Relaxed surfaces of SbCa2VO6 (Cmc21)

Miller indices refer to the conventional cell with roughly a = 8.8 Å, b = 12.0 Å, c = 5.3 Å. A slab's termination, or an adsorbate's site, needn't be the most stable one. Unless it was free, the lattice is the bulk crystal's, which may come from another functional.

A (130) slab (12 Ca, 36 O, 6 Sb and 6 V atoms), relaxed in r2SCAN:
60
Lattice="5.437 0 0 0 14.6578 0 0 0 25.3727" pbc="T T F"
O 5.058 4.221 7.76
O 2.844 12.391 7.871
Ca 4.124 14.309 7.953
Sb 4.192 7.644 8.147
O 5.101 1.51 8.513
O 0.165 9.13 8.505
O 2.972 9.152 8.713
O 0.117 12.783 8.665
O 2.689 3.079 8.839
V 4.412 3.086 8.785
V 1.782 12.88 9.097
Ca 1.338 4.947 9.192
Ca 4.241 10.937 9.195
O 2.286 14.516 9.313
O 2.709 6.756 9.412
O 5.423 6.823 9.589
Sb 1.453 8.4 9.861
Ca 1.395 1.761 10.221
O 5.147 3.489 10.298
O 2.196 11.969 10.461
O 2.427 4.385 11.363
Ca 4.018 6.302 11.362
O 4.955 10.756 11.379
Sb 4.175 14.224 11.84
O 2.82 1.133 12.089
O 0.107 1.14 12.156
O 4.939 8.133 12.405
V 4.35 9.718 12.589
Ca 4.131 3.026 12.675
O 5.37 4.94 12.653
O 2.652 9.717 12.72
Ca 1.412 11.632 12.697
V 1.631 4.94 12.783
O 2.22 6.525 12.968
O 2.826 13.517 13.217
O 0.101 13.525 13.284
Sb 1.456 0.434 13.533
O 2.236 3.902 13.994
Ca 1.3 8.356 14.011
O 5.145 10.273 14.01
O 4.914 2.688 14.912
O 2.428 11.169 15.075
Ca 4.113 12.896 15.151
Sb 4.172 6.257 15.512
O 2.705 7.835 15.784
O 5.427 7.902 15.961
O 5.004 0.142 16.06
Ca 1.523 3.72 16.178
Ca 4.057 9.711 16.181
V 4.5 1.778 16.276
O 5.407 11.579 16.534
V 1.694 11.571 16.588
O 2.835 1.874 16.708
O 0.253 5.505 16.66
O 2.884 5.528 16.868
O 2.383 13.147 16.86
Sb 1.473 7.014 17.226
Ca 1.406 0.349 17.42
O 0.125 2.267 17.502
O 2.34 10.437 17.613

A (140) slab (32 Ca, 96 O, 16 Sb and 16 V atoms), relaxed in r2SCAN with the first 74 atoms held:
160
Lattice="5.437 0 0 0 37.5644 0 0 0 28.8655" pbc="T T F"
Sb 1.412 23.293 11.726
O 2.728 32.689 11.74
O 0.079 1.208 11.84
O 2.798 1.211 11.847
O 2.298 29.482 11.754
Ca 1.42 34.586 11.825
O 5.017 10.734 11.853
Ca 4.139 2.978 12.697
O 2.298 26.83 12.669
O 0.079 36.354 12.675
O 2.798 36.356 12.682
O 0.01 4.875 12.782
O 5.017 8.082 12.768
Sb 4.131 14.271 12.797
V 1.713 4.924 12.923
V 4.431 9.662 13.047
O 2.546 19.022 12.957
Ca 4.139 20.902 12.993
Ca 1.42 31.248 12.977
O 5.265 33.128 13.013
Sb 1.412 0.315 13.173
O 2.298 6.504 13.202
O 2.728 9.711 13.188
Ca 1.42 11.608 13.273
O 0.079 15.794 13.288
O 2.798 15.797 13.295
O 5.017 25.32 13.301
O 2.298 3.852 14.117
O 0.079 13.376 14.123
O 2.798 13.378 14.13
Ca 4.139 17.564 14.145
O 0.01 19.461 14.23
O 5.017 22.668 14.216
Sb 4.131 28.858 14.244
Ca 1.42 8.27 14.425
V 1.713 19.51 14.371
O 2.546 33.608 14.405
Ca 4.139 35.489 14.441
O 5.265 10.15 14.461
V 4.431 24.248 14.495
Sb 1.412 14.901 14.621
O 2.298 21.09 14.65
O 2.728 24.297 14.636
O 5.017 2.342 14.749
Ca 1.42 26.194 14.721
O 0.079 30.38 14.736
O 2.798 30.383 14.743
O 2.298 18.438 15.565
O 0.079 27.962 15.57
O 2.798 27.964 15.577
Ca 4.139 32.151 15.593
Sb 4.131 5.879 15.692
O 0.01 34.048 15.678
O 5.017 37.255 15.664
V 1.713 34.096 15.819
V 4.431 1.27 15.942
O 2.546 10.63 15.853
Ca 4.139 12.51 15.889
Ca 1.42 22.856 15.872
O 5.265 24.736 15.908
O 2.728 1.319 16.083
Sb 1.412 29.487 16.069
O 2.298 35.676 16.097
Ca 1.42 3.216 16.168
O 0.079 7.402 16.184
O 2.798 7.405 16.191
O 5.017 16.928 16.196
O 0.079 4.983 17.018
O 2.798 4.986 17.025
Ca 4.139 9.172 17.04
O 2.298 33.024 17.012
O 0.01 11.069 17.125
O 5.017 14.276 17.111
Sb 4.131 20.465 17.14
O 5.129 4.427 7.577
Sb 4.188 8.12 8.403
O 2.835 12.934 8.644
V 4.437 3.447 8.747
O 5.086 1.889 8.817
O 2.699 3.528 8.815
Ca 1.335 5.36 8.862
O 0.14 9.557 8.945
Ca 4.142 14.803 8.976
O 2.933 9.549 9.09
O 5.114 19.317 9.198
O 0.116 13.199 9.535
O 2.764 7.07 9.587
O 0.045 7.135 9.686
Ca 4.225 11.264 9.775
O 5.144 16.563 9.778
V 1.791 13.265 9.933
Sb 4.155 22.659 9.95
O 2.848 27.503 10.116
Ca 1.385 2.395 10.243
O 5.197 4.124 10.192
Sb 1.459 8.653 10.194
O 2.747 18.108 10.229
V 4.472 18.123 10.156
O 2.298 14.863 10.354
O 0.094 24.12 10.436
Ca 4.171 29.375 10.431
O 5.025 33.925 10.532
O 2.889 24.123 10.574
Ca 1.403 19.927 10.69
O 0.136 27.764 11.014
O 2.248 12.204 11.171
O 2.77 21.679 11.208
Ca 4.203 25.846 11.232
O 5.124 31.171 11.212
O 0.045 21.716 11.264
Ca 4.161 6.237 11.385
V 1.811 27.861 11.406
Sb 4.155 37.287 11.351
O 2.508 4.37 11.508
Ca 1.432 16.673 11.495
V 4.453 32.734 11.562
O 5.228 18.438 11.678
O 2.509 25.32 17.188
V 1.735 11.024 17.304
O 5.227 1.824 17.357
Ca 4.151 27.085 17.371
Sb 1.437 6.472 17.515
V 4.53 15.898 17.46
Ca 1.443 37.521 17.481
Ca 1.484 17.912 17.633
O 2.764 22.042 17.602
O 2.406 12.587 17.653
O 0.052 22.079 17.658
O 4.966 31.554 17.694
O 2.855 15.995 17.851
Ca 4.122 23.832 18.176
O 2.306 9.833 18.334
O 0.171 19.636 18.291
Ca 1.452 14.383 18.435
O 2.813 19.638 18.429
O 5.016 28.895 18.511
Ca 4.103 3.799 18.623
O 0.029 25.65 18.636
O 2.478 2.07 18.673
O 0.129 16.255 18.749
V 1.754 25.636 18.709
Sb 4.177 35.106 18.671
Sb 1.437 21.099 18.915
V 4.51 30.493 18.932
O 2.425 27.195 19.087
Ca 1.507 32.495 19.091
O 2.764 36.623 19.18
O 2.834 30.56 19.33
O 0.046 36.689 19.279
O 2.396 24.442 19.668
O 0.214 34.21 19.776
Ca 1.424 28.955 19.89
O 2.858 34.201 19.921
Ca 4.054 0.834 20.003
O 2.368 4.305 20.048
V 1.718 2.747 20.119
O 5.417 2.666 20.051
O 0.116 30.825 20.222
Sb 1.469 35.639 20.463
O 2.411 1.767 21.288

A (010) slab (8 Ca, 24 O, 4 Sb and 4 V atoms), relaxed in r2SCAN:
40
Lattice="5.437 0 0 0 8.8776 0 0 0 27.1671" pbc="T T F"
O 5.119 3.028 7.852
O 5.119 5.849 7.852
V 4.43 4.439 8.448
O 2.695 4.439 8.492
Ca 1.376 2.824 9.351
Ca 1.376 6.054 9.351
Sb 4.175 0 9.542
O 5.137 4.439 10.081
O 0.079 1.263 10.538
O 2.811 1.28 10.464
O 0.079 7.614 10.538
O 2.811 7.597 10.464
O 2.422 4.439 11.281
Sb 1.437 0 11.48
Ca 4.156 2.725 11.867
Ca 4.156 6.153 11.867
V 1.701 4.439 12.847
O 5.434 4.439 12.8
O 5.056 1.401 13.585
O 2.338 3.037 13.582
O 2.338 5.84 13.582
O 5.056 7.476 13.585
V 4.42 0 14.32
O 2.716 0 14.367
Ca 1.437 1.714 15.3
Ca 1.437 7.164 15.3
Sb 4.156 4.439 15.687
O 5.141 0 15.886
O 2.797 3.176 16.629
O 2.797 5.702 16.629
O 0.092 3.159 16.703
O 0.092 5.719 16.703
O 2.419 0 17.087
Sb 1.457 4.439 17.625
Ca 4.094 1.615 17.816
Ca 4.094 7.263 17.816
V 1.712 0 18.719
O 5.414 0 18.675
O 2.4 1.41 19.315
O 2.4 7.467 19.315
